Relaxed structures: Fm-3m LiBr(100) on I41/a BaMoO4(001)

2 cells of LiBr(100) on 1 of BaMoO4(001), with [010] along [100]; the film is strained by +2.7% and +2.7% in the plane and −1.5% along its normal. The learned potential PET-MAD placed the film on the substrate, for up to three pairs of terminations. DFT then relaxed up to 6 Å on each side of the interface, with the rest of the substrate held and the rest of the film rigid, and the same atoms of each slab alone.

The interface (6 Ba, 14 Br, 14 Li, 6 Mo and 24 O atoms), relaxed in r2SCAN+rVV10:
64
Lattice="5.5882 0 0 0 5.5882 0 0 0 50.4" pbc="T T F"
O 4.354 2.029 7.355
O 1.219 3.564 7.354
Mo 5.584 2.792 8.346
Ba 2.793 5.587 8.29
O 0.779 1.482 9.284
O 4.805 4.098 9.293
O 3.495 1.492 10.455
O 2.093 4.094 10.455
Ba 5.588 0.001 11.435
Mo 2.795 2.794 11.438
O 1.496 2.102 12.428
O 4.093 3.486 12.428
O 4.093 0.692 13.6
O 1.496 4.896 13.6
Mo 2.794 0 14.592
Ba 0 2.794 14.592
O 2.102 1.299 15.585
O 3.486 4.29 15.585
O 4.896 1.299 16.756
O 0.692 4.29 16.756
Mo 0 0 17.749
Ba 2.794 2.794 17.749
O 1.299 0.692 18.741
O 4.29 4.896 18.741
O 4.29 2.102 19.913
O 1.299 3.486 19.913
Ba 2.794 0 20.892
Mo 0 2.794 20.904
O 0.713 1.495 21.881
O 4.876 4.094 21.881
O 3.614 1.563 23.002
O 1.975 4.027 23.003
Mo 2.795 2.795 23.984
Ba 0 0 24.052
O 1.615 1.924 24.971
O 3.974 3.665 24.971
Li 1.497 1.638 26.941
Li 4.086 3.957 26.941
Br 4.253 1.232 26.968
Br 1.338 4.357 26.968
Li 4.219 1.338 29.635
Br 1.416 1.442 29.631
Br 4.175 4.147 29.63
Li 1.37 4.257 29.635
Li 1.399 1.397 32.303
Br 4.193 1.397 32.303
Br 1.399 4.192 32.303
Li 4.193 4.192 32.303
Br 1.399 1.397 34.983
Li 4.193 1.397 34.983
Li 1.399 4.192 34.983
Br 4.193 4.192 34.983
Li 1.399 1.397 37.663
Br 4.193 1.397 37.663
Br 1.399 4.192 37.663
Li 4.193 4.192 37.663
Br 1.398 1.395 40.303
Br 4.192 4.189 40.303
Li 4.208 1.407 40.382
Li 1.413 4.201 40.382
Li 1.401 1.402 42.841
Li 4.195 4.196 42.841
Br 4.195 1.397 43.058
Br 1.401 4.191 43.058

The strained slab of Fm-3m LiBr(100) alone (14 Br and 14 Li atoms), relaxed in r2SCAN+rVV10:
28
Lattice="5.5882 0 0 0 5.5882 0 0 0 30.24" pbc="T T F"
Br 4.196 1.397 7.045
Br 1.402 4.192 7.045
Li 1.4 1.399 7.262
Li 4.194 4.193 7.262
Li 4.195 1.4 9.721
Li 1.401 4.194 9.721
Br 1.402 1.398 9.801
Br 4.196 4.192 9.801
Li 1.401 1.399 12.44
Br 4.195 1.399 12.44
Br 1.401 4.193 12.44
Li 4.195 4.193 12.44
Br 1.401 1.399 15.12
Li 4.195 1.399 15.12
Li 1.401 4.193 15.12
Br 4.195 4.193 15.12
Li 1.401 1.399 17.8
Br 4.195 1.399 17.8
Br 1.401 4.193 17.8
Li 4.195 4.193 17.8
Br 1.4 1.396 20.439
Br 4.194 4.19 20.439
Li 4.21 1.408 20.519
Li 1.415 4.202 20.519
Li 1.403 1.403 22.978
Li 4.197 4.197 22.978
Br 4.197 1.398 23.195
Br 1.403 4.192 23.195
